Relaxed point defects in Hf4SSe7 (P3m1)

Each is one defect in a periodic cell, named by the atoms that it adds and removes. Nearby atoms may have rearranged, and its site needn't be the most stable one. Unless it was free, the lattice is the bulk crystal's, which may come from another functional.

Hf in place of one S atom (Hf17S3Se28, charge +3, atomic moments summing to 0.5 μB), loosely relaxed in r2SCAN+rVV10:
48
Lattice="7.4712 0 -6.1827 7.4712 0 6.1827 0 -12.9406 0" pbc="T T T"
S 7.424 -4.292 -4.769
Se 7.449 -10.78 -4.664
Se 9.27 -7.619 -4.686
Se 11.125 -8.617 -1.651
Se 1.886 -11.863 -1.561
Se 5.532 -11.871 -1.573
Se 9.275 -11.882 -1.564
Se 3.688 -8.67 -1.564
Se 7.52 -8.618 -1.615
Se 5.559 -5.436 -1.585
Se 9.344 -5.406 -1.604
Se 3.708 -2.272 -1.62
Se 7.416 -2.214 -1.617
Se 11.157 -2.158 -1.568
Hf 5.673 -9.659 -0.18
Hf 3.723 -0.217 -0.158
Hf 1.696 -9.672 -0.138
Hf 3.639 -6.469 -0.062
Hf 7.502 -6.434 -0.052
Hf 7.398 -0.114 -0.087
Hf 12.969 -9.754 0.029
Hf 9.331 -9.746 0.009
Hf 11.209 -6.406 0.017
Hf 1.803 -3.287 0.016
Hf 5.607 -3.347 0.03
Hf 9.275 -3.271 -0.016
Hf 13.046 -3.198 -0.036
Hf 0.04 -0.042 -0.005
Hf 11.085 -0.037 0.049
Hf 14.865 -6.345 0.057
S 11.177 -10.814 1.383
S 7.454 -4.348 1.394
Se 9.323 -7.574 1.512
Se 13.049 -7.582 1.535
Se 11.177 -4.305 1.548
Se 1.888 -1.068 1.543
Se 5.54 -1.103 1.52
Se 13.052 -1.058 1.521
Se 7.442 -10.836 1.552
Se 5.562 -7.551 1.553
Se 3.688 -4.35 1.555
Se 9.257 -1.109 1.559
Hf 5.517 -9.753 3.032
Se 7.411 -8.579 4.507
Se 5.543 -11.927 4.551
Se 5.571 -5.403 4.589
Se 9.269 -5.399 4.583
Se 7.454 -2.165 4.592

Hf in place of one S atom (Hf17S3Se28, charge +5, atomic moments summing to 0.5 μB), loosely relaxed in r2SCAN+rVV10:
48
Lattice="7.4712 0 -6.1827 7.4712 0 6.1827 0 -12.9406 0" pbc="T T T"
Hf 7.454 -6.391 -6.11
S 7.471 -4.292 -4.75
Se 7.529 -10.797 -4.671
Se 5.573 -7.535 -4.572
Se 5.65 -1.031 -4.641
Hf 11.196 -10.712 -2.897
Se 5.572 -11.848 -1.59
Se 9.338 -11.837 -1.643
Se 3.738 -8.662 -1.587
Se 7.58 -8.582 -1.569
Se 11.204 -8.579 -1.571
Se 3.735 -2.291 -1.641
Se 7.452 -2.155 -1.577
Se 5.622 -5.426 -1.549
Se 9.356 -5.405 -1.536
Se 13.059 -5.406 -1.536
Se 11.206 -2.121 -1.537
Hf 1.732 -9.609 -0.195
Hf 5.743 -9.61 -0.193
Hf 3.737 -0.219 -0.244
Hf 3.733 -6.506 0.002
Hf 1.853 -3.348 0.03
Hf 5.62 -3.344 0.033
Hf 9.297 -3.218 -0.008
Hf 13.117 -3.216 -0.011
Hf 0.142 -0.077 -0.002
Hf 7.326 -0.076 0.005
Hf 7.493 -6.393 0.076
Hf 11.206 -6.273 0.119
Hf 11.209 -0.063 0.1
Hf 9.347 -9.668 0.19
Hf 13.069 -9.668 0.186
S 11.209 -10.8 1.422
S 7.472 -4.294 1.434
Se 7.418 -10.796 1.514
Se 1.959 -1.049 1.536
Se 5.51 -1.05 1.542
Se 9.295 -1.031 1.542
Se 1.885 -7.664 1.559
Se 5.586 -7.663 1.558
Se 9.375 -7.537 1.616
Se 3.736 -4.356 1.587
Se 11.211 -4.228 1.616
Se 5.598 -11.827 4.536
Se 9.372 -11.849 4.591
Se 7.363 -8.58 4.612
Se 9.323 -5.427 4.625
Se 7.494 -2.157 4.602

Hf in place of one S atom (Hf17S3Se28, charge -1, atomic moments summing to 0.7 μB), loosely relaxed in r2SCAN+rVV10:
48
Lattice="7.4712 0 -6.1827 7.4712 0 6.1827 0 -12.9406 0" pbc="T T T"
S 7.449 -4.31 -4.799
Se 7.47 -10.763 -4.657
Se 9.347 -7.59 -4.626
Se 9.323 -1.031 -4.649
Hf 11.199 -10.756 -2.924
Se 9.254 -11.934 -1.776
Se 11.198 -8.508 -1.736
Se 1.902 -11.844 -1.555
Se 5.568 -11.845 -1.551
Se 7.456 -8.609 -1.605
Se 5.606 -5.394 -1.55
Se 9.319 -5.397 -1.59
Se 7.458 -2.159 -1.569
Se 11.202 -2.167 -1.595
Se 3.743 -8.644 -1.519
Se 3.733 -2.134 -1.546
Hf 11.202 -12.834 -0.096
Hf 9.424 -9.768 -0.128
Hf 12.983 -9.773 -0.146
Hf 1.79 -9.684 -0.058
Hf 7.546 -12.884 -0.033
Hf 14.859 -12.885 -0.046
Hf 5.684 -9.693 -0.043
Hf 11.203 -6.582 -0.029
Hf 7.517 -6.454 0.014
Hf 14.914 -6.451 0.018
Hf 3.725 -6.437 -0.013
Hf 9.349 -3.256 -0.02
Hf 1.826 -3.236 0.025
Hf 5.645 -3.23 0.02
Hf 13.06 -3.244 -0.02
Hf 3.737 -0.023 -0.022
S 11.21 -10.761 1.337
S 7.49 -4.313 1.38
Se 7.479 -10.758 1.539
Se 5.596 -7.585 1.545
Se 9.343 -7.6 1.54
Se 13.076 -7.598 1.52
Se 11.206 -4.342 1.524
Se 9.363 -1.056 1.502
Se 5.617 -1.037 1.542
Se 13.05 -1.049 1.503
Se 3.738 -4.312 1.569
Se 5.676 -11.939 4.405
Se 7.481 -8.607 4.572
Se 5.627 -5.404 4.609
Se 9.338 -5.389 4.616
Se 7.491 -2.171 4.613

Hf in place of one Se atom (Hf17S4Se27, charge +2), relaxed in r2SCAN+rVV10:
48
Lattice="7.4712 0 -6.1827 7.4712 0 6.1827 0 -12.9406 0" pbc="T T T"
Hf 7.442 -12.939 -6.078
S 7.444 -4.277 -4.772
Se 7.448 -10.776 -4.571
Se 5.565 -7.541 -4.58
Se 9.293 -7.481 -4.563
Se 5.581 -1.074 -4.58
Se 9.308 -1.046 -4.558
Se 11.23 -8.657 -1.553
Se 5.578 -5.389 -1.553
Se 13.025 -5.36 -1.553
Se 9.341 -11.868 -1.517
Se 5.566 -11.838 -1.529
Se 3.659 -8.597 -1.541
Se 7.43 -8.626 -1.491
Se 9.3 -5.377 -1.545
Se 3.718 -2.112 -1.486
Se 7.439 -2.105 -1.524
Se 11.175 -2.081 -1.467
Hf 3.674 -12.884 0.034
Hf 7.424 -12.878 0.023
Hf 5.477 -9.661 0.01
Hf 9.386 -9.679 0
Hf 11.179 -6.462 0.007
Hf 3.695 -6.431 0.023
Hf 14.886 -6.392 0.019
Hf 5.616 -3.294 -0.005
Hf 9.259 -3.281 0.001
Hf 11.188 -12.892 0.091
Hf 13.061 -9.672 0.105
Hf 1.811 -9.596 0.116
Hf 7.431 -6.477 0.066
Hf 13.001 -3.256 0.103
Hf 1.862 -3.234 0.077
S 3.67 -10.764 1.407
S 11.183 -10.752 1.408
S 7.445 -4.285 1.42
Se 5.554 -7.518 1.602
Se 9.322 -7.539 1.587
Se 3.726 -4.28 1.601
Se 11.139 -4.32 1.597
Se 7.395 -10.7 1.654
Se 5.519 -1.085 1.652
Se 9.327 -1.047 1.681
Hf 7.373 -12.886 3.16
Se 9.302 -11.793 4.627
Se 9.302 -5.363 4.643
Se 7.423 -2.162 4.63
Se 7.423 -8.63 4.672

Hf in place of one Se atom (Hf17S4Se27, charge +4), relaxed in r2SCAN+rVV10:
48
Lattice="7.4712 0 -6.1827 7.4712 0 6.1827 0 -12.9406 0" pbc="T T T"
S 7.472 -4.336 -4.733
Se 5.608 -1.061 -4.576
Se 9.341 -1.061 -4.585
Se 7.479 -10.77 -4.512
Se 5.623 -7.58 -4.48
Se 9.33 -7.574 -4.483
Hf 7.483 -8.655 -3.115
Se 5.621 -11.779 -1.563
Se 9.328 -11.78 -1.554
Se 7.475 -2.141 -1.565
Se 3.777 -8.594 -1.498
Se 11.168 -8.594 -1.495
Se 1.902 -5.422 -1.496
Se 5.662 -5.433 -1.535
Se 9.287 -5.432 -1.536
Se 13.04 -5.422 -1.489
Se 3.724 -2.167 -1.518
Se 11.219 -2.17 -1.519
Hf 1.929 -9.761 -0.078
Hf 13.017 -9.761 -0.074
Hf 7.47 -12.919 -0.008
Hf 3.857 -6.402 0.027
Hf 11.085 -6.402 0.033
Hf 5.634 -3.171 0.037
Hf 9.312 -3.173 0.038
Hf 3.747 -0.011 0.021
Hf 11.209 -0.015 0.021
Hf 5.543 -9.765 0.138
Hf 9.404 -9.764 0.146
Hf 1.886 -3.265 0.104
Hf 13.063 -3.259 0.107
Hf 7.476 -6.363 0.174
S 3.715 -10.787 1.423
S 11.234 -10.79 1.427
S 7.473 -4.278 1.445
Se 7.473 -10.775 1.6
Se 5.628 -7.561 1.61
Se 9.318 -7.562 1.619
Se 3.779 -4.32 1.623
Se 11.171 -4.318 1.625
Se 5.607 -1.054 1.592
Se 9.34 -1.048 1.587
Se 5.641 -11.87 4.64
Se 9.305 -11.877 4.643
Se 7.474 -2.215 4.648
Se 7.472 -8.616 4.7
Hf 7.474 -6.369 6.168
Hf 7.471 -0.164 6.152

Hf in place of one Se atom (Hf17S4Se27, charge +6), loosely relaxed in r2SCAN+rVV10:
48
Lattice="7.4712 0 -6.1827 7.4712 0 6.1827 0 -12.9406 0" pbc="T T T"
S 7.471 -4.363 -4.78
Se 7.478 -10.866 -4.612
Se 5.642 -1.07 -4.623
Se 9.306 -1.072 -4.629
Se 5.627 -7.603 -4.51
Se 9.347 -7.585 -4.525
Hf 7.503 -8.741 -3.384
Se 3.746 -2.17 -1.561
Se 11.195 -2.17 -1.562
Se 5.642 -11.666 -1.482
Se 9.3 -11.66 -1.477
Se 1.932 -5.447 -1.527
Se 5.754 -5.423 -1.487
Se 9.199 -5.433 -1.483
Se 13.013 -5.448 -1.517
Se 7.474 -2.078 -1.54
Se 3.838 -8.64 -1.449
Se 11.105 -8.638 -1.44
Hf 1.881 -9.783 -0.174
Hf 13.065 -9.781 -0.161
Hf 3.904 -6.384 0.005
Hf 11.044 -6.384 0.022
Hf 5.613 -3.103 0.038
Hf 9.331 -3.1 0.041
Hf 3.694 -0.056 -0.012
Hf 11.255 -0.058 -0.008
Hf 7.471 -12.88 0.055
Hf 1.88 -3.29 0.061
Hf 13.066 -3.285 0.062
Hf 5.362 -9.854 0.381
Hf 9.585 -9.854 0.392
Hf 7.474 -6.128 0.397
S 3.542 -10.861 1.506
S 11.405 -10.867 1.513
Se 9.304 -7.55 1.644
Se 5.641 -7.549 1.633
Se 3.759 -4.317 1.605
Se 11.187 -4.313 1.607
S 7.473 -4.093 1.577
Se 5.572 -1.018 1.597
Se 9.368 -1.016 1.6
Se 7.47 -10.731 1.663
Se 5.628 -11.89 4.578
Se 9.312 -11.893 4.572
Se 7.471 -8.611 4.614
Se 7.471 -2.275 4.566
Hf 7.472 -0.234 6.039
Hf 7.474 -6.372 6.111

Hf in place of one Se atom (Hf17S4Se27, charge -2), loosely relaxed in r2SCAN+rVV10:
48
Lattice="7.4712 0 -6.1827 7.4712 0 6.1827 0 -12.9406 0" pbc="T T T"
S 7.472 -4.323 -4.846
Se 7.439 -10.79 -4.662
Se 9.322 -7.529 -4.629
Se 9.29 -1.082 -4.574
Se 9.324 -11.892 -1.568
Se 11.196 -8.697 -1.592
Se 9.311 -5.385 -1.573
Se 1.878 -11.878 -1.542
Se 5.605 -11.845 -1.518
Se 3.778 -8.625 -1.542
Se 7.432 -8.622 -1.512
Se 5.602 -5.344 -1.511
Se 3.753 -2.111 -1.517
Se 7.457 -2.099 -1.526
Se 11.195 -2.11 -1.543
Hf 11.181 -6.516 -0.07
Hf 11.124 -12.919 0.04
Hf 2.042 -9.784 0.038
Hf 9.217 -9.782 0.012
Hf 13.078 -9.727 -0.022
Hf 3.77 -6.496 0.018
Hf 7.437 -6.465 0.036
Hf 13.091 -3.255 -0.003
Hf 1.901 -3.237 0.003
Hf 9.271 -3.237 0.01
Hf 0.088 -0.009 0.035
Hf 5.61 -3.1 0.057
Hf 7.367 -12.867 0.154
Hf 3.827 -12.846 0.155
Hf 5.571 -9.821 0.168
S 11.23 -10.787 1.324
S 7.486 -4.297 1.402
Se 13.065 -7.594 1.506
Se 9.361 -7.545 1.54
Se 11.213 -4.329 1.512
Se 13.068 -1.051 1.503
S 3.652 -10.742 1.612
Se 5.602 -7.512 1.629
Se 3.708 -4.307 1.569
Se 9.374 -1.078 1.606
Se 7.572 -10.717 1.769
Se 5.591 -1.162 1.779
Hf 5.485 -11.759 2.799
Se 7.496 -8.68 4.634
Se 5.601 -5.375 4.589
Se 9.363 -5.388 4.614
Se 7.481 -2.109 4.614
Hf 7.495 -6.492 6.145

Hf in place of one Se atom (Hf17S4Se27, charge +3, atomic moments summing to 0.5 μB), relaxed in r2SCAN+rVV10:
48
Lattice="7.4712 0 -6.1827 7.4712 0 6.1827 0 -12.9406 0" pbc="T T T"
Hf 7.51 -0.036 -6.01
S 7.442 -4.26 -4.774
Se 7.422 -10.78 -4.587
Se 9.29 -7.475 -4.56
Se 5.566 -1.046 -4.591
Se 5.573 -7.465 -4.543
Se 9.355 -1.072 -4.549
Se 5.561 -11.829 -1.555
Se 5.578 -5.411 -1.557
Se 9.292 -5.399 -1.564
Se 13.028 -5.343 -1.556
Se 9.345 -11.865 -1.514
Se 3.655 -8.602 -1.547
Se 7.436 -8.632 -1.498
Se 11.242 -8.645 -1.539
Se 3.724 -2.118 -1.496
Se 7.427 -2.116 -1.529
Se 11.161 -2.075 -1.471
Hf 3.696 -12.889 0.022
Hf 7.401 -12.88 -0.026
Hf 5.473 -9.654 0.004
Hf 9.393 -9.662 -0.003
Hf 3.696 -6.442 0.027
Hf 11.17 -6.428 -0.004
Hf 14.912 -6.358 0.006
Hf 5.609 -3.324 -0.016
Hf 9.245 -3.316 -0.026
Hf 1.816 -9.591 0.119
Hf 7.426 -6.495 0.075
Hf 1.883 -3.247 0.069
Hf 13.002 -3.246 0.093
Hf 11.08 -0.009 0.147
Hf 13.057 -9.537 0.178
S 3.672 -10.768 1.398
S 11.21 -10.774 1.382
S 7.444 -4.295 1.414
Se 7.397 -10.719 1.643
Se 5.551 -7.534 1.61
Se 9.329 -7.541 1.589
Se 3.731 -4.29 1.607
Se 11.137 -4.311 1.592
Se 5.531 -1.078 1.646
Se 9.296 -1.093 1.69
Hf 7.38 -12.887 3.161
Se 9.298 -11.8 4.638
Se 9.316 -5.364 4.629
Se 7.429 -2.152 4.635
Se 7.406 -8.621 4.693

Hf in place of one Se atom (Hf17S4Se27, charge +5, atomic moments summing to 0.5 μB), relaxed in r2SCAN+rVV10:
48
Lattice="7.4712 0 -6.1827 7.4712 0 6.1827 0 -12.9406 0" pbc="T T T"
S 7.472 -4.354 -4.747
Se 7.476 -10.824 -4.569
Se 5.622 -1.069 -4.595
Se 9.326 -1.068 -4.607
Se 5.617 -7.59 -4.501
Se 9.339 -7.581 -4.503
Hf 7.485 -8.699 -3.248
Se 5.624 -11.734 -1.532
Se 9.322 -11.739 -1.522
Se 3.801 -8.613 -1.478
Se 11.146 -8.611 -1.479
Se 1.918 -5.436 -1.509
Se 5.705 -5.419 -1.504
Se 9.245 -5.423 -1.507
Se 13.027 -5.436 -1.5
Se 3.732 -2.171 -1.536
Se 11.21 -2.172 -1.534
Se 7.476 -2.113 -1.55
Hf 1.896 -9.769 -0.131
Hf 13.047 -9.771 -0.126
Hf 7.469 -12.898 0.017
Hf 3.882 -6.391 0.021
Hf 11.063 -6.392 0.028
Hf 5.619 -3.128 0.043
Hf 9.326 -3.133 0.044
Hf 3.723 -0.038 0.007
Hf 11.236 -0.037 0.008
Hf 1.88 -3.284 0.089
Hf 13.07 -3.276 0.091
Hf 5.439 -9.817 0.249
Hf 9.509 -9.815 0.251
Hf 7.476 -6.22 0.295
S 3.632 -10.819 1.464
S 11.314 -10.821 1.469
S 7.472 -4.183 1.527
Se 7.475 -10.748 1.616
Se 5.636 -7.559 1.616
Se 9.31 -7.56 1.625
Se 3.769 -4.318 1.62
Se 11.182 -4.317 1.62
Se 5.593 -1.035 1.603
Se 9.353 -1.031 1.595
Se 5.636 -11.883 4.605
Se 9.309 -11.889 4.611
Se 7.471 -8.609 4.65
Se 7.475 -2.247 4.61
Hf 7.475 -6.37 6.143
Hf 7.468 -0.199 6.099

Hf in place of one Se atom (Hf17S4Se27, charge -1, atomic moments summing to 0.6 μB), loosely relaxed in r2SCAN+rVV10:
48
Lattice="7.4712 0 -6.1827 7.4712 0 6.1827 0 -12.9406 0" pbc="T T T"
S 7.469 -4.317 -4.84
Se 7.439 -10.794 -4.648
Se 9.317 -7.532 -4.625
Se 9.301 -1.08 -4.564
Se 9.331 -11.875 -1.558
Se 11.196 -8.695 -1.589
Se 1.895 -5.391 -1.567
Se 9.309 -5.385 -1.572
Se 11.197 -2.111 -1.559
Se 1.874 -11.882 -1.543
Se 5.58 -11.839 -1.531
Se 3.781 -8.63 -1.537
Se 7.433 -8.62 -1.506
Se 5.598 -5.352 -1.514
Se 3.75 -2.11 -1.504
Se 7.439 -2.106 -1.521
Hf 11.187 -6.499 -0.071
Hf 11.14 -12.938 0.036
Hf 2.005 -9.77 0.027
Hf 9.251 -9.749 0.014
Hf 13.071 -9.719 0.006
Hf 3.762 -6.505 0.022
Hf 7.441 -6.458 0.043
Hf 1.885 -3.24 -0.003
Hf 9.286 -3.236 0.006
Hf 13.094 -3.244 -0.003
Hf 0.09 -0.016 0.047
Hf 3.823 -12.858 0.149
Hf 7.378 -12.879 0.089
Hf 5.598 -3.154 0.062
Hf 5.586 -9.808 0.154
S 11.228 -10.804 1.323
S 7.492 -4.296 1.4
Se 13.069 -7.584 1.512
Se 9.363 -7.546 1.545
Se 11.213 -4.332 1.512
Se 13.074 -1.048 1.516
S 3.652 -10.734 1.574
Se 5.604 -7.527 1.629
Se 3.704 -4.307 1.574
Se 9.368 -1.069 1.589
Se 7.576 -10.742 1.768
Se 5.624 -1.147 1.777
Hf 5.469 -11.743 2.828
Se 7.482 -8.685 4.635
Se 5.601 -5.371 4.594
Se 7.481 -2.105 4.611
Hf 7.495 -6.484 6.15
